Relaxed surfaces of Co4Ga3Ge (Im-3m)

Miller indices refer to the conventional cell with roughly a = 5.7 Å. A slab's termination, or an adsorbate's site, needn't be the most stable one. Unless it was free, the lattice is the bulk crystal's, which may come from another functional.

A (110) slab (24 Co, 18 Ga and 6 Ge atoms), relaxed in r2SCAN with the first 16 atoms held:
48
Lattice="5.786 0 0 0 8.0476 0 0 0 24.0738" pbc="T T F"
Co 1.446 1.74 11.032
Co 4.339 1.74 11.032
Ga 0 3.752 11.032
Ge 2.893 3.752 11.032
Co 1.446 5.763 11.032
Co 4.339 5.763 11.032
Ge 0 7.775 11.032
Ga 2.893 7.775 11.032
Ga 0 1.672 13.042
Ga 2.893 1.672 13.042
Co 1.446 3.683 13.042
Co 4.339 3.683 13.042
Ga 0 5.695 13.042
Ga 2.893 5.695 13.042
Co 1.446 7.707 13.042
Co 4.339 7.707 13.042
Ge 0 3.818 6.908
Ga 2.893 3.817 6.907
Ga 0 7.841 6.907
Ge 2.893 7.842 6.908
Co 1.446 1.811 7.034
Co 4.34 1.811 7.034
Co 1.447 5.835 7.034
Co 4.339 5.835 7.034
Ga 0 1.806 8.999
Ga 2.893 1.775 8.998
Ga 0 5.799 8.998
Ga 2.893 5.83 8.999
Co 1.46 3.806 9.064
Co 4.326 3.806 9.064
Co 1.433 7.83 9.064
Co 4.353 7.83 9.064
Co 1.445 1.615 15.013
Co 4.341 1.615 15.013
Co 1.448 5.639 15.013
Co 4.338 5.639 15.013
Ge 0 3.636 15.065
Ga 2.893 3.631 15.074
Ga 0 7.655 15.074
Ge 2.893 7.659 15.065
Co 1.411 3.615 16.986
Co 4.375 3.615 16.986
Co 1.482 7.638 16.986
Co 4.304 7.638 16.986
Ga 0 1.568 17.221
Ga 2.893 1.636 17.223
Ga 2.893 5.592 17.221
Ga 0 5.66 17.223

A (211) slab (40 Co, 30 Ga and 10 Ge atoms), relaxed in r2SCAN:
80
Lattice="8.1826 0 0 0 9.9117 0 0 0 25.5642" pbc="T T F"
Ga 6.184 3.252 7.024
Ga 6.184 8.207 7.024
Co 6.098 0.789 7.2
Co 6.098 5.745 7.2
Ga 0.069 1.508 7.982
Ga 0.069 6.464 7.982
Ge 4.036 1.532 8.058
Ge 4.036 6.488 8.058
Co 4.14 3.986 8.2
Co 4.14 8.942 8.2
Co 8.137 3.984 8.268
Co 8.137 8.94 8.268
Ga 2.053 4.803 9.166
Ga 2.053 9.759 9.166
Co 2.043 2.331 9.255
Co 2.043 7.287 9.255
Co 6.146 2.355 9.431
Ga 6.128 4.834 9.383
Co 6.146 7.31 9.431
Ga 6.128 9.79 9.383
Co 0.026 0.661 10.485
Co 4.064 0.65 10.5
Ge 0.024 3.114 10.46
Ga 4.067 3.118 10.454
Co 0.026 5.617 10.485
Co 4.064 5.606 10.5
Ge 0.024 8.07 10.46
Ga 4.067 8.073 10.454
Ga 2.044 1.468 11.586
Ga 6.136 1.459 11.641
Co 2.042 3.95 11.636
Ga 2.044 6.423 11.586
Ga 6.136 6.415 11.641
Co 2.042 8.906 11.636
Co 6.126 3.944 11.659
Co 6.126 8.9 11.659
Co 0.015 2.257 12.782
Co 4.071 2.257 12.782
Ga 0.004 4.735 12.782
Ge 4.073 4.735 12.782
Co 0.015 7.213 12.782
Co 4.071 7.213 12.782
Ga 0.004 9.691 12.782
Ge 4.073 9.691 12.782
Co 2.042 0.564 13.928
Co 6.126 0.57 13.905
Ga 6.136 3.055 13.923
Co 2.042 5.52 13.928
Co 6.126 5.525 13.905
Ga 6.136 8.011 13.923
Ga 2.044 3.046 13.978
Ga 2.044 8.002 13.978
Ge 0.024 1.4 15.104
Ga 4.067 1.396 15.11
Co 0.026 3.853 15.079
Co 4.064 3.864 15.065
Ge 0.024 6.356 15.104
Ga 4.067 6.352 15.11
Co 0.026 8.808 15.079
Co 4.064 8.819 15.065
Co 6.146 2.159 16.133
Co 6.146 7.115 16.133
Ga 6.128 4.635 16.181
Ga 6.128 9.591 16.181
Co 2.043 2.183 16.309
Co 2.043 7.139 16.309
Ga 2.053 4.666 16.398
Ga 2.053 9.622 16.398
Co 8.137 0.529 17.296
Co 8.137 5.485 17.296
Co 4.14 0.528 17.364
Co 4.14 5.483 17.364
Ge 4.036 2.982 17.506
Ge 4.036 7.938 17.506
Ga 0.069 3.006 17.582
Ga 0.069 7.962 17.582
Co 6.098 3.725 18.364
Co 6.098 8.68 18.364
Ga 6.184 1.262 18.54
Ga 6.184 6.218 18.54
